Relaxed surfaces of BiPdS (P213)

Miller indices refer to the conventional cell with roughly a = 6.4 Å. A slab's termination, or an adsorbate's site, needn't be the most stable one. Unless it was free, the lattice is the bulk crystal's, which may come from another functional.

A (100) slab (8 Bi, 8 Pd and 8 S atoms), relaxed in r2SCAN:
24
Lattice="6.3466 0 0 0 6.3466 0 0 0 25.5869" pbc="T T F"
Bi 0.606 0.667 7.235
S 3.887 5.471 7.393
Pd 1.644 4.621 8.049
Pd 4.541 1.313 8.288
S 2.218 2.203 8.637
Bi 5.468 3.891 8.711
S 5.616 0.804 10.524
Bi 2.472 5.538 10.451
Pd 1.579 1.675 11.112
Pd 5 4.844 11.302
Bi 4.078 2.362 11.982
S 0.971 4.014 11.988
Bi 0.904 0.812 13.604
S 4.144 5.506 13.598
Pd 1.826 4.676 14.285
Pd 4.753 1.499 14.475
S 2.443 2.37 15.063
Bi 5.646 3.982 15.136
S 5.392 0.97 16.95
Bi 2.295 5.629 16.876
Pd 1.368 1.861 17.299
Pd 4.817 4.899 17.538
S 0.714 4.049 18.194
Bi 3.779 2.506 18.352

A (100) slab with O2H added as an adsorbate (8 Bi, 1 H, 2 O, 8 Pd and 8 S atoms), relaxed in r2SCAN with the first 12 atoms held:
27
Lattice="6.3466 0 0 0 6.3466 0 0 0 25.5869" pbc="T T F"
Bi 0.606 0.667 5.985
S 3.887 5.471 6.143
Pd 1.644 4.621 6.799
Pd 4.541 1.313 7.038
S 2.218 2.203 7.387
Bi 5.468 3.891 7.461
Bi 2.472 5.538 9.201
S 5.616 0.804 9.274
Pd 1.579 1.675 9.862
Pd 5 4.844 10.052
Bi 4.078 2.362 10.732
S 0.971 4.014 10.738
Bi 0.87 0.792 12.34
S 4.115 5.481 12.343
Pd 1.796 4.669 13.037
Pd 4.724 1.469 13.236
S 2.356 2.339 13.909
Bi 5.626 3.952 13.856
S 5.498 0.913 15.569
Bi 2.411 5.583 15.57
Pd 1.582 1.796 16.122
Pd 4.921 4.879 16.287
S 0.787 4.108 16.908
Bi 4.051 2.402 17.153
O 1.048 1.211 18.006
O 1.77 1.895 19.03
H 1.317 2.756 19.05

A (100) slab with O2H added as an adsorbate (8 Bi, 1 H, 2 O, 8 Pd and 8 S atoms), relaxed in r2SCAN with the first 12 atoms held:
27
Lattice="6.3466 0 0 0 6.3466 0 0 0 25.5869" pbc="T T F"
Bi 0.606 0.667 5.985
S 3.887 5.471 6.143
Pd 1.644 4.621 6.799
Pd 4.541 1.313 7.038
S 2.218 2.203 7.387
Bi 5.468 3.891 7.461
Bi 2.472 5.538 9.201
S 5.616 0.804 9.274
Pd 1.579 1.675 9.862
Pd 5 4.844 10.052
Bi 4.078 2.362 10.732
S 0.971 4.014 10.738
Bi 0.934 0.802 12.369
S 4.164 5.512 12.383
Pd 1.862 4.675 13.063
Pd 4.781 1.505 13.229
S 2.486 2.365 13.825
Bi 5.685 3.991 13.913
S 5.498 0.989 15.618
Bi 2.357 5.653 15.665
Pd 1.507 1.916 16.05
Pd 4.883 4.899 16.273
S 0.838 4.064 17.043
Bi 3.932 2.478 17.154
O 3.754 5.771 17.915
H 2.379 4.774 18.761
O 3.347 4.814 18.904

A (100) slab with O2H added as an adsorbate (8 Bi, 1 H, 2 O, 8 Pd and 8 S atoms), relaxed in r2SCAN with the first 12 atoms held:
27
Lattice="6.3466 0 0 0 6.3466 0 0 0 25.5869" pbc="T T F"
Bi 0.606 0.667 5.985
S 3.887 5.471 6.143
Pd 1.644 4.621 6.799
Pd 4.541 1.313 7.038
S 2.218 2.203 7.387
Bi 5.468 3.891 7.461
Bi 2.472 5.538 9.201
S 5.616 0.804 9.274
Pd 1.579 1.675 9.862
Pd 5 4.844 10.052
Bi 4.078 2.362 10.732
S 0.971 4.014 10.738
Bi 0.893 0.807 12.348
S 4.131 5.508 12.353
Pd 1.815 4.676 13.031
Pd 4.736 1.511 13.232
S 2.438 2.359 13.814
Bi 5.637 3.995 13.916
S 5.449 0.899 15.585
Bi 2.346 5.544 15.599
Pd 1.381 1.713 16.037
Pd 4.892 4.858 16.36
S 0.768 3.962 16.922
Bi 3.833 2.315 17.049
O 4.834 6.085 18.544
H 5.788 6.152 18.706
O 4.396 1.092 18.793
